Relaxed structures: Ni2Si on Si(001), with segregated Te

The contact is strained to fit the semiconductor's face, in one or more orientations, and the learned potential PET-MAD chose the terminations. DFT then relaxed each cell, with the semiconductor's middle held.

A periodic cell with two interfaces (Ni130Si184Te4), relaxed in r2SCAN:
318
Lattice="7.6929 0 0 0 15.3857 0 -2.0362 -0.7084 39.8319" pbc="T T T"
Si 0 1.923 0.68
Si 3.846 1.923 0.68
Si 0 5.77 0.68
Si 3.846 5.77 0.68
Si 0 9.616 0.68
Si 3.846 9.616 0.68
Si 0 13.462 0.68
Si 3.846 13.462 0.68
Si 1.923 1.923 2.04
Si 5.77 1.923 2.04
Si 1.923 5.77 2.04
Si 5.77 5.77 2.04
Si 1.923 9.616 2.04
Si 5.77 9.616 2.04
Si 1.923 13.462 2.04
Si 5.77 13.462 2.04
Si 1.923 0 3.4
Si 5.77 0 3.4
Si 1.923 3.846 3.4
Si 5.77 3.846 3.4
Si 1.923 7.693 3.4
Si 5.77 7.693 3.4
Si 1.923 11.539 3.4
Si 5.77 11.539 3.4
Si 0 0 4.76
Si 3.846 0 4.76
Si 0 3.846 4.76
Si 3.846 3.846 4.76
Si 0 7.693 4.76
Si 3.846 7.693 4.76
Si 0 11.539 4.76
Si 3.846 11.539 4.76
Si -0.01 5.776 6.035
Si 3.833 5.776 6.034
Si -0.01 9.603 6.088
Si 3.843 9.603 6.087
Si 0.037 13.47 6.139
Si 3.884 13.47 6.14
Si -0.013 1.932 6.213
Si 3.837 1.931 6.214
Si 1.916 9.717 7.382
Si 5.761 9.699 7.397
Si 1.968 13.534 7.503
Si 5.816 13.511 7.505
Si 1.908 1.877 7.625
Si 5.755 1.861 7.631
Te 1.908 5.833 7.734
Te 5.753 5.811 7.755
Si 1.976 11.568 8.771
Si 5.824 11.551 8.78
Si 5.742 -0.067 8.98
Si 1.893 -0.049 8.99
Si 1.89 3.423 9.429
Si 5.738 3.432 9.409
Si 1.926 8.614 9.412
Si 5.766 8.559 9.416
Si 0.121 12.164 10.126
Si 3.97 12.174 10.116
Si -0.03 14.528 10.345
Si 3.819 14.535 10.339
Si -0.003 8.848 10.637
Si 3.844 8.873 10.642
Si -0.029 3.743 10.674
Si 3.808 3.743 10.673
Ni 6.209 10.636 10.889
Ni 2.355 10.671 10.878
Ni 1.883 0.109 11.236
Ni 5.728 0.125 11.225
Ni 1.889 5.107 11.233
Ni 1.885 7.816 11.622
Ni 1.889 2.669 11.737
Ni 5.722 7.921 11.693
Ni 5.734 2.726 11.775
Ni 1.751 12.913 11.903
Ni 5.614 12.906 11.874
Si -0.052 1.386 12.222
Si 3.82 1.382 12.223
Si -0.024 6.68 12.301
Si 3.794 6.673 12.294
Si -0.059 11.6 12.495
Si 3.772 11.627 12.489
Ni -0.088 14.498 12.663
Ni 3.768 14.485 12.66
Ni -0.06 4.433 12.761
Ni 3.828 4.426 12.762
Ni -0.058 9.264 12.8
Ni 3.766 9.275 12.801
Ni 1.88 0.967 13.546
Ni 1.882 6.102 13.544
Ni 5.726 6.113 13.47
Ni 5.69 10.94 13.543
Ni 5.727 0.933 13.553
Ni 1.852 10.896 13.553
Si 1.88 3.76 13.87
Si 5.728 3.796 13.898
Si 1.854 8.612 13.891
Si 5.7 8.678 13.925
Si 5.696 14.044 13.862
Si 1.851 14.08 13.869
Ni -0.05 2.434 14.459
Ni 3.816 2.431 14.458
Ni -0.06 12.673 14.5
Ni 3.769 12.674 14.508
Ni -0.076 7.463 14.615
Ni 3.796 7.464 14.612
Ni -0.052 -0.138 15.115
Ni 3.79 -0.139 15.113
Ni -0.046 4.953 15.193
Ni 3.779 4.953 15.193
Ni -0.076 10.066 15.183
Ni 3.801 10.066 15.189
Si 1.863 11.406 15.75
Si 5.709 11.423 15.748
Si 1.866 1.14 15.763
Si 5.712 1.149 15.764
Si 5.711 6.218 15.775
Si 1.864 6.254 15.81
Ni 1.867 3.412 16.106
Ni 5.714 3.42 16.117
Ni 1.863 8.548 16.128
Ni 5.709 8.506 16.147
Ni 1.865 13.69 16.076
Ni 5.712 13.698 16.074
Ni -0.056 1.68 16.937
Ni 3.787 1.679 16.937
Ni -0.059 11.951 16.933
Ni 3.786 11.956 16.934
Ni -0.067 6.756 17.015
Ni 3.795 6.753 17.015
Si -0.056 14.244 17.221
Si 3.789 14.249 17.218
Si -0.055 3.959 17.285
Si 3.788 3.959 17.285
Si -0.06 9.059 17.292
Si 3.787 9.055 17.296
Ni 1.866 0.143 17.885
Ni 5.715 0.144 17.884
Ni 1.864 5.254 17.936
Ni 5.712 5.254 17.941
Ni 1.866 10.406 17.879
Ni 5.708 10.403 17.869
Ni 1.869 12.954 18.521
Ni 5.71 12.956 18.515
Ni 1.866 2.702 18.563
Ni 5.712 2.7 18.565
Ni 1.867 7.836 18.588
Ni 5.716 7.834 18.603
Si 3.79 11.653 19.146
Si -0.056 1.389 19.169
Si 3.791 1.392 19.169
Si -0.056 6.532 19.232
Si 3.791 6.536 19.234
Si -0.055 11.664 19.151
Ni 3.79 14.492 19.448
Ni -0.055 4.245 19.507
Ni 3.79 4.247 19.506
Ni -0.055 9.384 19.514
Ni 3.791 9.377 19.518
Ni -0.056 14.485 19.451
Ni 1.867 0.856 20.339
Ni 5.714 0.854 20.34
Ni 1.868 11.101 20.334
Ni 5.715 11.106 20.328
Ni 1.868 6.001 20.395
Ni 5.715 5.996 20.4
Si 1.868 13.955 20.614
Si 5.714 13.951 20.612
Si 1.868 3.711 20.676
Si 5.714 3.71 20.676
Si 1.868 8.821 20.697
Si 5.715 8.83 20.701
Ni 3.79 12.651 21.242
Ni -0.055 2.398 21.283
Ni 3.793 2.4 21.281
Ni -0.056 7.53 21.328
Ni 3.793 7.528 21.334
Ni -0.055 12.649 21.258
Ni -0.053 -0.156 21.91
Ni 3.793 -0.156 21.907
Ni -0.054 4.954 21.96
Ni 3.789 4.954 21.961
Ni -0.053 10.079 21.968
Ni 3.797 10.081 21.977
Si 1.867 1.135 22.562
Si 5.715 1.139 22.562
Si 1.868 6.236 22.626
Si 5.715 6.23 22.631
Si 1.872 11.424 22.555
Si 5.718 11.428 22.551
Ni 1.878 13.728 22.831
Ni 5.71 13.73 22.83
Ni 1.867 3.415 22.907
Ni 5.717 3.419 22.908
Ni 1.87 8.528 22.913
Ni 5.719 8.523 22.912
Ni -0.056 1.682 23.738
Ni 3.79 1.676 23.729
Ni -0.052 11.937 23.717
Ni 3.796 11.978 23.697
Ni -0.053 6.787 23.77
Ni 3.792 6.778 23.773
Si -0.053 14.227 24.033
Si 3.791 3.946 24.078
Si -0.055 3.953 24.08
Si -0.052 9.071 24.093
Si 3.795 9.053 24.095
Si 3.793 14.26 24.07
Ni 1.858 0.136 24.651
Ni 5.724 0.137 24.65
Ni 1.863 5.228 24.728
Ni 5.713 5.228 24.735
Ni 1.887 10.409 24.659
Ni 5.703 10.41 24.652
Ni 1.885 13.01 25.23
Ni 5.705 13.009 25.233
Ni 1.87 7.798 25.344
Ni 5.734 7.798 25.334
Ni 1.859 2.652 25.383
Ni 5.687 2.655 25.386
Si 3.774 1.288 25.944
Si 3.802 11.786 25.914
Si -0.071 1.322 25.971
Si -0.043 6.384 25.973
Si 3.804 6.422 25.982
Si -0.046 11.853 25.951
Ni -0.071 4.112 26.297
Ni 3.773 4.146 26.29
Ni 3.81 9.523 26.301
Ni -0.047 9.568 26.291
Ni -0.073 14.365 26.298
Ni 3.775 14.358 26.372
Ni 1.867 11.2 27.038
Ni 5.734 11.183 27.038
Ni 1.867 0.648 27.079
Ni 5.674 0.653 27.077
Ni 1.895 5.96 27.178
Ni 5.732 5.985 27.184
Si 1.863 8.867 27.349
Si 5.726 8.828 27.356
Si 1.833 13.786 27.543
Si 5.707 13.793 27.549
Si 1.859 3.686 27.622
Si 5.68 3.7 27.621
Ni 0.06 7.546 27.938
Ni 3.875 7.555 27.973
Ni 3.767 2.348 28.065
Ni -0.087 2.405 28.102
Ni 3.781 12.544 28.14
Ni -0.078 12.651 28.216
Ni -0.08 -0.027 28.608
Ni 3.773 4.948 28.615
Ni -0.076 4.962 28.605
Ni -0.551 9.779 28.964
Ni 3.289 9.825 28.953
Si 1.837 1.338 29.165
Si 5.689 1.33 29.167
Si 1.814 11.623 29.196
Si 5.657 11.588 29.192
Si 1.837 5.927 29.495
Si 5.682 5.915 29.506
Si 1.689 8.288 29.712
Si 5.532 8.273 29.724
Si -0.084 1.636 30.413
Si 3.762 1.627 30.435
Si -0.119 11.816 30.418
Si 3.735 11.878 30.417
Si -0.082 5.111 30.849
Si 3.755 5.13 30.858
Si -0.165 8.882 31.068
Si 3.678 8.901 31.056
Te -0.096 14.614 32.099
Te 3.752 14.638 32.079
Si -0.098 3.184 32.212
Si 3.747 3.202 32.206
Si -0.158 6.914 32.333
Si 3.685 6.939 32.331
Si 3.742 10.751 32.442
Si -0.105 10.732 32.457
Si 1.823 3.13 33.622
Si 5.666 3.131 33.621
Si 1.772 6.978 33.695
Si 5.618 6.978 33.693
Si 1.821 10.844 33.747
Si 5.661 10.844 33.748
Si 1.823 14.672 33.797
Si 5.673 14.672 33.798
Si 1.81 1.215 35.072
Si 5.657 1.215 35.072
Si 1.81 5.061 35.072
Si 5.657 5.061 35.072
Si 1.81 8.908 35.072
Si 5.657 8.908 35.072
Si 1.81 12.754 35.072
Si 5.657 12.754 35.072
Si -0.113 1.215 36.432
Si 3.733 1.215 36.432
Si -0.113 5.061 36.432
Si 3.733 5.061 36.432
Si -0.113 8.908 36.432
Si 3.733 8.908 36.432
Si -0.113 12.754 36.432
Si 3.733 12.754 36.432
Si -0.113 3.138 37.792
Si 3.733 3.138 37.792
Si -0.113 6.984 37.792
Si 3.733 6.984 37.792
Si -0.113 10.831 37.792
Si 3.733 10.831 37.792
Si -0.113 14.677 37.792
Si 3.733 14.677 37.792
Si 1.81 3.138 39.152
Si 5.657 3.138 39.152
Si 1.81 6.984 39.152
Si 5.657 6.984 39.152
Si 1.81 10.831 39.152
Si 5.657 10.831 39.152
Si 1.81 14.677 39.152
Si 5.657 14.677 39.152

A periodic cell with two interfaces (Ni84Si145Te2), relaxed in r2SCAN:
231
Lattice="3.8464 7.6929 0 -7.6929 7.6929 0 2.2395 -0.8752 39.1748" pbc="T T T"
Si 0 1.923 0.68
Si -3.846 5.77 0.68
Si 0 5.77 0.68
Si -3.846 9.616 0.68
Si 0 9.616 0.68
Si -3.846 13.463 0.68
Si -1.923 5.77 2.04
Si 1.923 5.77 2.04
Si -5.77 9.616 2.04
Si -1.923 9.616 2.04
Si 1.923 9.616 2.04
Si -1.923 13.463 2.04
Si -1.923 3.846 3.4
Si 1.923 3.846 3.4
Si -5.77 7.693 3.4
Si -1.923 7.693 3.4
Si 1.923 7.693 3.4
Si -1.923 11.539 3.4
Si 0 3.846 4.76
Si -3.846 7.693 4.76
Si 0 7.693 4.76
Si 3.846 7.693 4.76
Si -3.846 11.539 4.76
Si 0 11.539 4.76
Si 0.058 1.936 6.09
Si -0.086 5.767 6.115
Si -3.841 9.618 6.14
Si -0.063 9.622 6.133
Si -3.771 13.442 6.089
Si -3.807 5.777 6.167
Si 1.923 5.634 7.272
Si 1.952 9.781 7.34
Si -5.764 9.642 7.511
Si -1.89 13.412 7.519
Si -1.971 9.58 7.583
Si -1.925 5.806 7.661
Te 1.555 7.677 8.739
Si 2.006 3.927 8.849
Si -6.068 7.667 8.77
Si -1.826 3.807 8.931
Si -1.83 11.515 8.948
Si -2.061 7.732 9.083
Si 3.632 7.56 10.286
Si -3.786 11.724 10.266
Si 0.081 10.829 10.359
Si 0.509 4.03 10.608
Si -4.882 7.409 10.692
Si -0.695 8.643 10.844
Ni -1.583 3.648 11.119
Ni -2.822 7.789 11.237
Ni 2.268 5.502 11.267
Ni -2.798 13.759 11.419
Si -4.227 9.791 11.627
Si -0.131 1.78 11.72
Si -1.546 12.017 11.787
Si -2.206 5.712 11.88
Si 0.959 7.339 11.899
Ni 1.515 3.185 12.496
Ni 0.009 5.284 12.476
Ni -5.798 8.368 12.523
Ni -2.058 9.855 12.502
Ni 3.168 7.358 12.6
Ni 0.433 11.495 12.596
Ni -3.722 11.844 12.611
Ni -4.352 6.246 12.748
Ni -1.179 7.581 13.039
Ni 1.825 9.39 13.071
Si -0.947 3.557 13.694
Si 2.137 5.161 13.675
Si -3.39 8.123 13.668
Si -2.683 14.082 13.741
Si -0.259 9.579 13.861
Ni 0.189 1.435 14.121
Ni -4.436 10.133 14.126
Ni -1.522 11.92 14.101
Ni -2.173 5.623 14.158
Ni 0.973 7.3 14.172
Ni 0.197 5.056 14.996
Ni -5.288 7.937 14.964
Ni -2.169 9.509 15.049
Ni 0.979 11.068 15.008
Ni 3.197 6.646 15.063
Si -3.98 5.38 15.422
Si -0.885 7.018 15.42
Si 2.237 8.687 15.415
Si -3.226 11.5 15.447
Si 1.543 2.348 15.552
Ni 2.377 4.418 16.006
Ni -3.053 7.392 16.011
Ni -2.309 13.536 16.007
Ni -0.618 2.929 16.055
Ni 0.07 8.99 16.102
Ni -1.864 5.169 16.719
Ni 1.226 6.754 16.749
Ni -1.121 11.281 16.733
Ni 0.442 0.573 16.77
Ni -4.18 9.727 16.816
Si -5.097 7.703 17.249
Si 0.3 4.743 17.287
Si 3.361 6.231 17.303
Si -2.006 9.255 17.3
Si 1.074 10.854 17.275
Ni -4.082 5.705 17.69
Ni -0.979 7.262 17.722
Ni 2.097 8.848 17.742
Ni -3.351 11.887 17.714
Ni 1.294 2.703 17.777
Ni -0.971 3.401 18.607
Ni 2.08 4.946 18.632
Ni -3.284 7.957 18.589
Ni -0.185 9.531 18.596
Ni -2.521 14.143 18.584
Si -2.255 5.983 19.021
Si -1.532 12.122 18.994
Si 0.027 1.374 19.082
Si 0.827 7.54 19.057
Si -4.626 10.616 19.076
Ni -3.203 3.993 19.524
Ni -2.455 10.113 19.521
Ni -0.115 5.517 19.606
Ni 2.981 7.043 19.611
Ni -5.484 8.566 19.574
Ni -4.33 6.278 20.211
Ni -1.225 7.873 20.322
Ni -3.612 12.402 20.27
Ni 0.971 3.154 20.394
Ni 1.838 9.365 20.441
Si -1.193 3.779 20.843
Si -0.366 9.962 20.788
Si 1.912 5.124 20.923
Si -3.406 8.272 20.865
Si -2.593 14.363 20.858
Ni 0.276 0.974 21.341
Ni -2.178 5.819 21.317
Ni 0.964 7.141 21.301
Ni -4.468 10.29 21.333
Ni -1.417 11.957 21.281
Ni 3.294 6.371 22.123
Ni -2.154 9.681 22.07
Ni 0.846 11.318 22.124
Ni -5.16 7.952 22.209
Ni 0.072 4.948 22.257
Si -4.048 5.637 22.607
Si 2.318 8.365 22.633
Si -3.229 11.749 22.603
Si 1.507 2.31 22.747
Si -0.891 7.009 22.689
Ni 0.153 9.045 22.859
Ni -0.737 2.792 23.047
Ni 2.286 4.378 23.236
Ni -3.001 7.52 23.246
Ni -2.305 13.718 23.404
Ni 1.039 6.635 23.838
Ni -3.93 9.852 23.832
Ni -1.114 11.386 23.811
Ni -1.978 5.145 23.939
Ni 0.52 0.597 23.958
Si -1.746 9.144 24.209
Si 1.133 10.667 24.241
Si 3.184 6.3 24.387
Si 0.222 4.54 24.61
Si -4.965 7.913 24.573
Ni 2.084 8.728 24.879
Ni -3.337 12.028 25.002
Ni 1.741 2.611 25.093
Ni -1.193 7.116 25.176
Si -1.418 13.204 25.404
Ni -0.112 9.318 25.833
Ni 2.043 5.122 25.948
Ni -3.495 6.689 26.037
Si 0.842 7.136 26.043
Ni 0.351 11.805 25.969
Si 0.132 1.386 26.085
Si -3.883 10.081 26.122
Ni 4.401 6.86 26.183
Si -1.679 10.911 26.213
Si -1.58 5.151 26.542
Ni 0.113 3.565 26.689
Si -2.148 8.453 26.826
Si 1.882 10.195 26.883
Si -5.275 6.94 27.465
Si 2.086 2.879 27.604
Si 2.607 6.758 27.615
Si 2.147 8.728 28.834
Si 2.267 4.847 28.929
Si -1.539 5.639 28.942
Te -1.59 12.404 28.925
Si 2.219 1.004 29.016
Si -1.663 8.071 29.095
Si 0.223 1.07 30.259
Si 0.324 4.97 30.274
Si 0.293 8.695 30.269
Si -3.335 4.948 30.38
Si -3.551 8.694 30.363
Si 4.046 4.875 30.468
Si 0.302 3.004 31.622
Si 0.356 10.639 31.635
Si 0.344 6.832 31.712
Si 4.11 6.874 31.696
Si -3.504 10.614 31.735
Si -3.575 6.824 31.769
Si -1.59 2.963 33.036
Si 2.219 2.969 33.033
Si -1.562 10.669 33.045
Si -5.507 6.815 33.073
Si -1.6 6.819 33.059
Si 2.229 6.822 33.087
Si 2.24 1.048 34.415
Si -1.607 4.894 34.415
Si 2.24 4.894 34.415
Si -1.607 8.741 34.415
Si 2.24 8.741 34.415
Si -1.607 12.587 34.415
Si 0.316 1.048 35.775
Si -3.53 4.894 35.775
Si 0.316 4.894 35.775
Si 4.163 4.894 35.775
Si -3.53 8.741 35.775
Si 0.316 8.741 35.775
Si 0.316 2.971 37.135
Si -3.53 6.818 37.135
Si 0.316 6.818 37.135
Si 4.163 6.818 37.135
Si -3.53 10.664 37.135
Si 0.316 10.664 37.135
Si -1.607 2.971 38.495
Si 2.24 2.971 38.495
Si -5.453 6.818 38.495
Si -1.607 6.818 38.495
Si 2.24 6.818 38.495
Si -1.607 10.664 38.495
